Relaxed structures: Sr2AlTaO6

In Sr2AlTaO6, one Al atom in 4 was replaced by Cr or Bi. All runs used one cell of 40 atoms, in which the atoms and the lattice relaxed.

Cr substituting for Al in Sr2AlTaO6 (Fm-3m), 1 in 4, spin-polarized, relaxed in r2SCAN (VASP):
{"group": "Pm-3m", "cell": {"a": 7.822}, "sites": [["Al", "3c", 0, 0.5, 0.5], ["Cr", "1a", 0, 0, 0], ["O", "6e", 0, 0, 0.2496], ["O", "6f", 0.2459, 0.5, 0.5], ["O", "12h", 0, 0.2548, 0.5], ["Sr", "8g", 0.2506, 0.2506, 0.2506], ["Ta", "1b", 0.5, 0.5, 0.5], ["Ta", "3d", 0, 0, 0.5]]}

Cr substituting for Al in Sr2AlTaO6 (Fm-3m), 1 in 4, spin-polarized, relaxed in PBEsol (VASP):
{"group": "Pm-3m", "cell": {"a": 7.796}, "sites": [["Al", "3c", 0, 0.5, 0.5], ["Cr", "1a", 0, 0, 0], ["O", "6e", 0, 0, 0.2483], ["O", "6f", 0.2457, 0.5, 0.5], ["O", "12h", 0, 0.2548, 0.5], ["Sr", "8g", 0.2504, 0.2504, 0.2504], ["Ta", "1b", 0.5, 0.5, 0.5], ["Ta", "3d", 0, 0, 0.5]]}

Bi substituting for Al in Sr2AlTaO6 (Fm-3m), 1 in 4, relaxed in r2SCAN (VASP):
40
Lattice="-0.0457 -0.0457 -7.9447 0.0458 -7.9454 -0.0457 -7.9453 0.0458 -0.0457" pbc="T T T"
Ta -3.956 -7.958 -7.993
O -3.774 -5.942 -7.988
O -2.085 -3.649 -7.941
O -7.756 -2.065 -7.634
O -5.757 -7.794 -7.393
Sr -2.045 -5.893 -5.983
O -7.914 -4.241 -5.985
O -4.029 -3.943 -6.029
Sr -1.982 -1.975 -6.007
O -0.357 -7.748 -5.918
Sr -5.893 -5.85 -5.91
Sr -5.902 -1.999 -5.945
O -3.657 -0.041 -5.905
O -0.049 -2.077 -4.333
O -5.951 0.007 -4.217
Al -3.915 -7.928 -4.064
Al -7.937 -3.919 -4.076
O -3.997 -5.955 -4.05
O -1.962 -4.02 -4.04
O -5.963 -3.932 -3.993
Ta -3.945 -3.936 -4.046
O -3.951 -1.953 -3.962
Ta -7.965 0.012 -4.035
O -7.865 -5.943 -3.768
O -2.005 -7.905 -3.741
O -7.802 -0.587 -2.233
Sr -2.08 -5.885 -2.132
Sr -5.841 -5.833 -2.15
Sr -5.859 -2.072 -2.098
Sr -2.009 -2.036 -2.089
O -4.222 -7.857 -2.039
O -3.94 -3.988 -2.028
O -0.003 -3.765 -2.04
Bi -7.823 -7.815 -0.167
O -0.596 -5.749 -0.188
O -2.072 -0.348 -0.233
O -5.951 -4.214 -0.127
Al -3.929 -3.908 -0.054
O -4.249 -1.996 -0.077
Ta 0.002 -3.947 -0.026

Bi substituting for Al in Sr2AlTaO6 (Fm-3m), 1 in 4, relaxed in PBEsol (VASP):
40
Lattice="-0.0464 -0.0464 -7.9201 0.0464 -7.92 -0.0464 -7.9197 0.0464 -0.0464" pbc="T T T"
Ta -3.945 -7.932 -7.97
O -3.751 -5.925 -7.964
O -2.075 -3.622 -7.913
O -7.722 -2.061 -7.586
O -5.745 -7.758 -7.348
Sr -2.043 -5.871 -5.975
O -7.884 -4.25 -5.971
O -4.021 -3.926 -6.015
Sr -1.969 -1.961 -5.997
O -0.379 -7.713 -5.897
Sr -5.874 -5.824 -5.889
Sr -5.879 -1.983 -5.923
O -3.63 -0.044 -5.891
O -0.053 -2.066 -4.336
O -5.933 0.007 -4.215
Al -7.908 -3.911 -4.062
Al -3.904 -7.899 -4.047
O -3.988 -5.934 -4.044
O -1.951 -4.012 -4.032
O -5.943 -3.914 -3.978
Ta -3.929 -3.921 -4.037
Ta -7.941 0.012 -4.021
O -3.934 -1.943 -3.945
O -1.994 -7.876 -3.708
O -7.831 -5.923 -3.74
Sr -5.815 -5.807 -2.151
O -7.766 -0.61 -2.221
Sr -2.077 -5.865 -2.134
Sr -5.832 -2.068 -2.092
Sr -1.992 -2.035 -2.087
O -4.226 -7.823 -2.034
O -3.922 -3.979 -2.023
O -0.002 -3.743 -2.032
Bi -7.795 -7.787 -0.171
O -0.618 -5.737 -0.2
O -2.069 -0.372 -0.244
O -5.932 -4.218 -0.135
Al -3.919 -3.896 -0.058
O -4.259 -1.986 -0.082
Ta 0.003 -3.937 -0.025
